Relaxed structures: F-43m GaSb(110) on Pnma BaCeO3(001)

2 cells of GaSb(110) on 1 of BaCeO3(001), with [001] along [100]; the film is strained by +1.6% and +1.4% in the plane and −0.8% along its normal. The learned potential PET-MAD placed the film on the substrate, for up to three pairs of terminations. DFT then relaxed up to 6 Å on each side of the interface, with the rest of the substrate held and the rest of the film rigid, and the same atoms of each slab alone.

The interface (12 Ba, 12 Ce, 22 Ga, 36 O and 22 Sb atoms), relaxed in r2SCAN+rVV10:
104
Lattice="6.2092 0 0 0 8.7649 0 0 0 56" pbc="T T F"
O 4.169 4.437 7.571
O 4.169 8.705 7.568
O 0.321 2.191 7.967
Ba 2.969 2.19 8.299
Ce 6.001 0.055 8.436
Ce 6.003 4.326 8.435
Ba 2.92 6.574 8.398
O 0.187 6.574 8.582
O 1.745 0.226 9.789
O 1.742 4.152 9.791
O 4.987 0.353 10.319
O 4.986 4.032 10.319
O 3.32 6.574 11.016
Ba 0.192 2.193 11.543
Ce 3.11 4.386 11.522
Ba 6.097 6.573 11.534
Ce 3.11 8.762 11.523
O 2.97 2.192 12.016
O 1.368 4.756 12.924
O 1.368 8.392 12.924
O 4.472 4.756 13.286
O 4.472 8.392 13.286
O 6.108 2.191 14.167
Ba 2.965 6.574 14.622
Ce 0 0 14.663
Ba 3.244 2.191 14.704
Ce 0 4.383 14.663
O 0.101 6.574 15.159
O 1.737 0.373 16.04
O 1.737 4.009 16.04
O 4.842 0.373 16.403
O 4.842 4.009 16.403
O 3.206 6.574 17.284
Ba 0.14 2.191 17.738
Ce 3.105 0 17.779
Ce 3.105 4.383 17.779
Ba 6.07 6.574 17.821
O 3.003 2.191 18.275
O 1.368 4.756 19.156
O 1.368 8.392 19.156
O 4.472 4.756 19.519
O 4.472 8.392 19.519
O 6.118 2.192 20.573
Ce 0.003 4.41 20.874
Ba 2.995 6.574 20.923
Ce 0.003 8.738 20.874
Ba 3.204 2.192 21.023
O 0.077 6.574 21.217
O 1.794 0.139 22.232
O 1.794 4.244 22.232
O 4.88 0.119 22.758
O 4.88 4.266 22.758
O 2.939 6.574 23.613
Ba 0.258 2.192 23.748
O 2.946 2.192 23.766
Ba 0.216 6.575 23.819
Ce 3.12 0.008 24.089
Ce 3.12 4.378 24.09
O 1.19 4.4 25.175
O 1.19 8.749 25.175
Sb 4.811 2.19 26.721
Sb 4.775 6.572 26.735
Ga 0.213 4.386 26.787
Ga 0.213 8.76 26.787
Ga 3.369 2.189 28.924
Sb 1.838 4.379 28.9
Ga 3.358 6.572 28.948
Sb 1.838 8.764 28.9
Ga 0.264 0.001 31.039
Ga 0.264 4.378 31.04
Sb 4.94 2.189 31.06
Sb 4.946 6.572 31.064
Ga 3.364 2.191 33.191
Sb 1.831 4.381 33.191
Ga 3.364 6.573 33.191
Sb 1.831 8.764 33.191
Ga 0.259 0 35.334
Sb 4.935 2.19 35.334
Ga 0.259 4.382 35.334
Sb 4.935 6.572 35.334
Ga 3.364 2.191 37.478
Sb 1.831 4.381 37.478
Ga 3.364 6.573 37.478
Sb 1.831 8.764 37.478
Ga 0.259 0 39.621
Sb 4.935 2.19 39.621
Ga 0.259 4.382 39.621
Sb 4.935 6.572 39.621
Ga 3.364 2.191 41.765
Sb 1.831 4.381 41.765
Ga 3.364 6.573 41.765
Sb 1.831 8.764 41.765
Ga 0.25 0.007 43.898
Sb 4.92 2.198 43.922
Ga 0.25 4.389 43.898
Sb 4.92 6.58 43.922
Sb 1.852 0.013 46.028
Sb 1.852 4.395 46.028
Ga 3.391 2.204 46.133
Ga 3.391 6.587 46.133
Ga 6.018 0.007 47.677
Ga 6.018 4.39 47.677
Sb 4.742 2.199 48.434
Sb 4.742 6.581 48.434

The strained slab of F-43m GaSb(110) alone (22 Ga and 22 Sb atoms), relaxed in r2SCAN+rVV10:
44
Lattice="6.2092 0 0 0 8.7649 0 0 0 35.84" pbc="T T F"
Sb 4.745 2.185 6.963
Sb 4.745 6.567 6.963
Ga 6.018 4.377 7.723
Ga 6.018 8.759 7.723
Ga 3.392 2.19 9.265
Ga 3.392 6.573 9.265
Sb 1.852 -0.001 9.368
Sb 1.852 4.382 9.368
Sb 4.916 2.191 11.476
Ga 0.249 4.381 11.501
Sb 4.916 6.573 11.476
Ga 0.249 8.763 11.501
Ga 3.362 2.189 13.634
Sb 1.829 4.379 13.634
Ga 3.362 6.571 13.634
Sb 1.829 8.762 13.634
Sb 4.934 2.188 15.777
Ga 0.258 4.38 15.777
Sb 4.934 6.57 15.777
Ga 0.258 8.762 15.777
Ga 3.362 2.189 17.921
Sb 1.829 4.379 17.921
Ga 3.362 6.571 17.921
Sb 1.829 8.762 17.921
Sb 4.934 2.188 20.064
Ga 0.258 4.38 20.064
Sb 4.934 6.57 20.064
Ga 0.258 8.762 20.064
Ga 3.362 2.189 22.208
Sb 1.829 4.379 22.208
Ga 3.362 6.571 22.208
Sb 1.829 8.762 22.208
Ga 0.248 0.005 24.341
Ga 0.248 4.387 24.341
Sb 4.918 2.196 24.366
Sb 4.918 6.578 24.366
Sb 1.85 0.011 26.471
Sb 1.85 4.393 26.471
Ga 3.389 2.202 26.576
Ga 3.389 6.585 26.576
Ga 6.016 0.005 28.12
Ga 6.016 4.388 28.12
Sb 4.74 2.196 28.877
Sb 4.74 6.579 28.877

The interface (12 Ba, 12 Ce, 22 Ga, 36 O and 22 Sb atoms), relaxed in r2SCAN+rVV10:
104
Lattice="6.2092 0 0 0 8.7649 0 0 0 56" pbc="T T F"
O 2.114 4.449 7.52
O 2.113 8.697 7.517
O 5.881 2.192 7.947
Ce 0.283 0.072 8.389
Ba 3.258 2.191 8.444
Ce 0.283 4.31 8.39
Ba 3.34 6.573 8.384
O 6.104 6.575 8.613
O 4.644 0.202 9.966
O 4.643 4.18 9.967
O 1.418 0.55 10.138
O 1.416 3.826 10.136
O 2.903 6.573 10.983
Ce 3.075 0.004 11.543
Ba 6.104 2.191 11.522
Ce 3.073 4.38 11.542
Ba 6.164 6.576 11.497
O 3.244 2.191 12.047
O 1.368 4.756 12.936
O 1.368 8.392 12.936
O 4.472 4.756 13.299
O 4.472 8.392 13.299
O 6.108 2.191 14.18
Ba 2.965 6.574 14.634
Ce 0 0 14.675
Ba 3.244 2.191 14.717
Ce 0 4.383 14.675
O 0.101 6.574 15.171
O 1.737 0.373 16.052
O 1.737 4.009 16.052
O 4.842 0.373 16.415
O 4.842 4.009 16.415
O 3.206 6.574 17.296
Ce 3.105 0 17.792
Ba 0.14 2.191 17.751
Ce 3.105 4.383 17.792
Ba 6.07 6.574 17.833
O 3.003 2.191 18.288
O 1.368 4.756 19.169
O 1.368 8.392 19.169
O 4.472 4.756 19.531
O 4.472 8.392 19.531
O 6.201 2.191 20.584
Ce 6.176 4.409 20.887
Ce 6.176 8.736 20.888
Ba 3.038 6.573 20.985
Ba 3.107 2.19 21.08
O 0.101 6.573 21.25
O 4.535 0.115 22.396
O 4.535 4.265 22.396
O 1.473 0.167 22.642
O 1.472 4.213 22.643
O 3.259 6.572 23.662
O 3.322 2.19 23.823
Ba 6.009 2.189 23.783
Ba 5.997 6.571 23.841
Ce 3.126 0.01 24.145
Ce 3.125 4.369 24.145
O 5.063 4.404 25.227
O 5.063 8.736 25.227
Sb 1.427 2.184 26.774
Ga 6.027 4.384 26.843
Sb 1.462 6.566 26.778
Ga 6.027 8.751 26.843
Ga 2.871 2.181 28.978
Sb 4.399 4.372 28.953
Ga 2.877 6.563 28.996
Sb 4.399 8.754 28.953
Sb 1.294 2.18 31.109
Ga 5.972 4.369 31.092
Sb 1.289 6.562 31.113
Ga 5.972 8.756 31.092
Ga 2.87 2.181 33.241
Sb 4.403 4.372 33.241
Ga 2.87 6.564 33.241
Sb 4.403 8.754 33.241
Sb 1.299 2.18 35.385
Ga 5.975 4.372 35.385
Sb 1.299 6.563 35.385
Ga 5.975 8.755 35.385
Ga 2.87 2.181 37.528
Sb 4.403 4.372 37.528
Ga 2.87 6.564 37.528
Sb 4.403 8.754 37.528
Sb 1.299 2.18 39.672
Ga 5.975 4.372 39.672
Sb 1.299 6.563 39.672
Ga 5.975 8.755 39.672
Ga 2.87 2.181 41.815
Sb 4.403 4.372 41.815
Ga 2.87 6.564 41.815
Sb 4.403 8.754 41.815
Ga 5.984 4.38 43.949
Ga 5.984 8.762 43.949
Sb 1.314 2.188 43.973
Sb 1.314 6.571 43.973
Sb 4.382 0.003 46.078
Sb 4.382 4.385 46.078
Ga 2.843 2.195 46.183
Ga 2.843 6.577 46.183
Ga 0.216 4.38 47.727
Ga 0.216 8.762 47.727
Sb 1.492 2.189 48.484
Sb 1.492 6.571 48.484

The interface (12 Ba, 12 Ce, 22 Ga, 36 O and 22 Sb atoms), relaxed in r2SCAN+rVV10:
104
Lattice="6.2092 0 0 0 8.7649 0 0 0 56" pbc="T T F"
O 2.03 4.409 7.497
O 4.265 8.608 7.608
O 5.993 2.202 8.15
Ba 3.218 2.223 8.43
Ce 6.077 0.022 8.509
Ce 0.231 4.331 8.452
Ba 3.081 6.569 8.538
O 0.172 6.567 8.828
O 1.827 0.322 9.756
O 4.578 4.16 9.957
O 1.424 3.908 10.19
O 5.026 0.201 10.416
O 3.132 6.577 11.151
Ce 3.095 0.003 11.597
Ba 0.049 2.192 11.595
Ce 3.088 4.376 11.611
Ba 6.092 6.571 11.611
O 3.117 2.177 12.095
O 1.368 4.756 12.996
O 1.368 8.392 12.996
O 4.472 4.756 13.358
O 4.472 8.392 13.358
O 6.108 2.191 14.239
Ce 0 0 14.735
Ce 0 4.383 14.735
Ba 2.965 6.574 14.694
Ba 3.244 2.191 14.776
O 0.101 6.574 15.231
O 1.737 0.373 16.112
O 1.737 4.009 16.112
O 4.842 0.373 16.475
O 4.842 4.009 16.475
O 3.206 6.574 17.356
Ba 0.14 2.191 17.81
Ce 3.105 0 17.852
Ce 3.105 4.383 17.852
Ba 6.07 6.574 17.893
O 3.003 2.191 18.347
O 1.368 4.756 19.228
O 1.368 8.392 19.228
O 4.472 4.756 19.591
O 4.472 8.392 19.591
O 5.985 2.193 20.585
Ba 2.939 6.59 20.745
Ba 3.196 2.197 20.987
Ce 6.207 4.387 20.968
Ce 6.205 8.757 20.958
O 0.07 6.569 21.369
O 1.743 0.512 22.452
O 1.663 3.848 22.6
O 4.82 0.142 22.849
O 4.805 4.196 22.845
O 2.526 6.558 23.26
Ba 0.012 2.109 23.991
Ba 6.156 6.606 23.962
Ce 3.11 4.574 24.074
Ce 3.042 8.561 24.086
O 3.523 2.184 24.966
O 0.929 8.685 25.255
O 4.013 6.499 25.418
Ga 2.947 2.301 26.742
Sb 1.27 4.425 26.782
Ga 3.086 6.428 26.999
Sb 1.631 8.732 27.133
Sb 4.572 2.239 28.904
Ga 6.009 0.003 29.065
Ga 6.19 4.349 29.075
Sb 4.625 6.501 29.107
Sb 1.48 0.009 31.141
Ga 3.059 2.175 31.123
Sb 1.523 4.351 31.193
Ga 3 6.569 31.192
Sb 4.59 2.18 33.304
Ga 6.123 4.372 33.304
Sb 4.59 6.563 33.304
Ga 6.123 8.755 33.304
Ga 3.019 2.181 35.447
Sb 1.485 4.371 35.447
Ga 3.019 6.563 35.447
Sb 1.485 8.754 35.447
Sb 4.59 2.18 37.591
Ga 6.123 4.372 37.591
Sb 4.59 6.563 37.591
Ga 6.123 8.755 37.591
Ga 3.019 2.181 39.734
Sb 1.485 4.371 39.734
Ga 3.019 6.563 39.734
Sb 1.485 8.754 39.734
Sb 4.59 2.18 41.878
Ga 6.123 4.372 41.878
Sb 4.59 6.563 41.878
Ga 6.123 8.755 41.878
Ga 3.009 2.188 44.011
Sb 1.47 4.379 44.035
Ga 3.009 6.571 44.011
Sb 1.47 8.762 44.035
Sb 4.611 2.194 46.141
Sb 4.611 6.576 46.141
Ga 6.15 0.003 46.246
Ga 6.15 4.386 46.246
Ga 2.568 2.188 47.79
Ga 2.568 6.571 47.79
Sb 1.292 4.38 48.547
Sb 1.292 8.762 48.547
